Relaxed crystal structures

La2Sn5 (Cmmm), relaxed in r2SCAN:
{"group": "Cmmm", "cell": {"a": 4.64, "b": 36.477, "c": 4.716}, "sites": [["La", "4i", 0, 0.2985, 0], ["La", "4i", 0, 0.4326, 0], ["Sn", "2a", 0, 0, 0], ["Sn", "2c", 0.5, 0, 0.5], ["Sn", "4i", 0, 0.1358, 0], ["Sn", "4j", 0, 0.0729, 0.5], ["Sn", "4j", 0, 0.2234, 0.5], ["Sn", "4j", 0, 0.3638, 0.5]]}

Sc5Si3 (P63/mcm), relaxed in PBEsol:
{"group": "P6_3/mcm", "cell": {"a": 7.826, "c": 5.751}, "sites": [["Sc", "4d", "1/3", "2/3", 0], ["Sc", "6g", 0.2416, 0, 0.25], ["Si", "6g", 0.6044, 0, 0.25]]}

Y3Sn4 (Cmcm), relaxed in r2SCAN:
{"group": "Cmcm", "cell": {"a": 4.33, "b": 11.439, "c": 15.507}, "sites": [["Y", "4c", 0, 0.0629, 0.25], ["Y", "8f", 0, 0.3369, 0.0973], ["Sn", "4a", 0, 0, 0], ["Sn", "4c", 0, 0.7963, 0.25], ["Sn", "8f", 0, 0.3725, 0.6081]]}

Y4C5 (Pbam), relaxed in r2SCAN:
{"group": "Pbam", "cell": {"a": 6.592, "b": 11.963, "c": 3.673}, "sites": [["Y", "4g", 0.1067, 0.1957, 0], ["Y", "4h", 0.2434, 0.9574, 0.5], ["C", "2a", 0, 0, 0], ["C", "4h", 0.0992, 0.656, 0.5], ["C", "4h", 0.1387, 0.7645, 0.5]]}

YC (Fm-3m), no spin, relaxed in r2SCAN:
{"group": "Fm-3m", "cell": {"a": 5.087}, "sites": [["Y", "4a", 0, 0, 0], ["C", "4b", 0.5, 0.5, 0.5]]}

Y4C3 (Pm-3m), no spin, relaxed in r2SCAN:
{"group": "Pm-3m", "cell": {"a": 5.071}, "sites": [["Y", "1a", 0, 0, 0], ["Y", "3c", 0, 0.5, 0.5], ["C", "3d", 0.5, 0, 0]]}

Y4C5 (P2/m), relaxed in r2SCAN:
{"group": "P2/m", "cell": {"a": 11.931, "b": 3.677, "c": 6.592, "beta": 91.3}, "sites": [["Y", "2m", 0.1972, 0, 0.1032], ["Y", "2m", 0.3045, 0, 0.6105], ["Y", "2n", 0.9573, 0.5, 0.2438], ["Y", "2n", 0.5437, 0.5, 0.744], ["C", "1a", 0, 0, 0], ["C", "1g", 0.5, 0, 0.5], ["C", "2n", 0.6529, 0.5, 0.1131], ["C", "2n", 0.764, 0.5, 0.136], ["C", "2n", 0.843, 0.5, 0.5757], ["C", "2n", 0.7398, 0.5, 0.6435]]}

La3Si (Pnma), relaxed in r2SCAN:
{"group": "Pnma", "cell": {"a": 8.156, "b": 9.691, "c": 6.667}, "sites": [["La", "4c", 0.0285, 0.25, 0.135], ["La", "8d", 0.1805, 0.0576, 0.6326], ["Si", "4c", 0.3754, 0.25, 0.9285]]}

La3Si (Pnma), relaxed in PBEsol:
{"group": "Pnma", "cell": {"a": 7.898, "b": 9.604, "c": 6.245}, "sites": [["La", "4c", 0.0212, 0.25, 0.1203], ["La", "8d", 0.1784, 0.048, 0.6091], ["Si", "4c", 0.3764, 0.25, 0.9058]]}

La3Si (P42/n), relaxed in PBEsol:
{"group": "P4_2/n", "origin": 2, "cell": {"a": 12.343, "c": 6.119}, "sites": [["La", "8g", 0.1696, 0.6304, 0.7399], ["La", "8g", 0.1151, 0.2882, 0.5089], ["La", "8g", 0.0787, 0.5246, 0.2581], ["Si", "8g", 0.045, 0.3026, 0.0175]]}
